Relaxed crystal structures

Gd3Y5O12 (P1), relaxed in r2SCAN:
{"group": "P1", "cell": {"a": 9.242, "b": 9.25, "c": 9.251, "alpha": 109.49, "beta": 109.4, "gamma": 109.46}, "sites": [["Gd", "1a", 0, 0, 0], ["Gd", "1a", 0.0315, 0.7498, 0.2182], ["Gd", "1a", 0.2193, 0.968, 0.6878], ["Gd", "1a", 0.2836, 0.4677, 0.2509], ["Gd", "1a", 0.5017, 0.9365, 0.4358], ["Gd", "1a", 0.7816, 0.4668, 0.7489], ["Y", "1a", 0.0005, 0.4988, 0.5008], ["Y", "1a", 0.2492, 0.219, 0.4696], ["Y", "1a", 0.2513, 0.7161, 0.967], ["Y", "1a", 0.4679, 0.6848, 0.7191], ["Y", "1a", 0.4998, 0.4355, 0.936], ["Y", "1a", 0.5346, 0.2509, 0.2185], ["Y", "1a", 0.7171, 0.9681, 0.1848], ["Y", "1a", 0.7506, 0.2182, 0.9693], ["Y", "1a", 0.7508, 0.7173, 0.4668], ["Y", "1a", 0.9677, 0.1849, 0.7171], ["O", "1a", 0.0135, 0.7483, 0.9559], ["O", "1a", 0.0193, 0.2598, 0.9973], ["O", "1a", 0.0234, 0.4458, 0.7276], ["O", "1a", 0.2085, 0.4463, 0.4598], ["O", "1a", 0.2198, 0.2313, 0.7098], ["O", "1a", 0.2404, 0.6764, 0.1947], ["O", "1a", 0.2615, 0.7568, 0.7401], ["O", "1a", 0.2848, 0.2071, 0.2322], ["O", "1a", 0.2928, 0.993, 0.4801], ["O", "1a", 0.479, 0.9878, 0.2031], ["O", "1a", 0.4826, 0.178, 0.9399], ["O", "1a", 0.4907, 0.6862, 0.9797], ["O", "1a", 0.5144, 0.4899, 0.198], ["O", "1a", 0.5178, 0.4565, 0.6966], ["O", "1a", 0.5252, 0.7288, 0.5132], ["O", "1a", 0.7109, 0.1861, 0.7007], ["O", "1a", 0.7158, 0.9476, 0.9265], ["O", "1a", 0.7397, 0.4783, 0.4969], ["O", "1a", 0.7634, 0.9573, 0.4358], ["O", "1a", 0.7785, 0.4862, 0.0097], ["O", "1a", 0.7939, 0.2497, 0.2393], ["O", "1a", 0.9784, 0.704, 0.4271], ["O", "1a", 0.9795, 0.9812, 0.2416], ["O", "1a", 0.9859, 0.9454, 0.7349]]}

YCu2O4 (C2/c), relaxed in r2SCAN:
{"group": "I2/a", "cell": {"a": 5.675, "b": 9.561, "c": 5.599, "beta": 91.85}, "sites": [["Y", "4e", 0.25, 0.6252, 0], ["Cu", "4a", 0, 0, 0], ["Cu", "4d", 0.25, 0.25, 0.25], ["O", "8f", 0.096, 0.0714, 0.2915], ["O", "8f", 0.9606, 0.175, 0.861]]}

YAg2O4 (C2/c), relaxed in r2SCAN:
{"group": "I2/a", "cell": {"a": 5.979, "b": 10.045, "c": 5.866, "beta": 92.7}, "sites": [["Y", "4e", 0.25, 0.6251, 0], ["Ag", "4a", 0, 0, 0], ["Ag", "4d", 0.25, 0.25, 0.25], ["O", "8f", 0.0814, 0.0662, 0.3148], ["O", "8f", 0.9342, 0.1788, 0.8544]]}

YCu2O4 (C2/c), relaxed in HSE06:
{"group": "I2/a", "cell": {"a": 5.7, "b": 9.529, "c": 5.591, "beta": 92.71}, "sites": [["Y", "4e", 0.25, 0.6251, 0], ["Cu", "4a", 0, 0, 0], ["Cu", "4d", 0.25, 0.25, 0.25], ["O", "8f", 0.093, 0.0702, 0.2915], ["O", "8f", 0.961, 0.1745, 0.8649]]}

YAu2O4 (C2/c), relaxed in r2SCAN:
{"group": "I2/a", "cell": {"a": 6.081, "b": 10.007, "c": 5.927, "beta": 92.42}, "sites": [["Y", "4e", 0.25, 0.6256, 0], ["Au", "4a", 0, 0, 0], ["Au", "4d", 0.25, 0.25, 0.25], ["O", "8f", 0.0751, 0.0668, 0.3134], ["O", "8f", 0.9295, 0.1775, 0.8507]]}
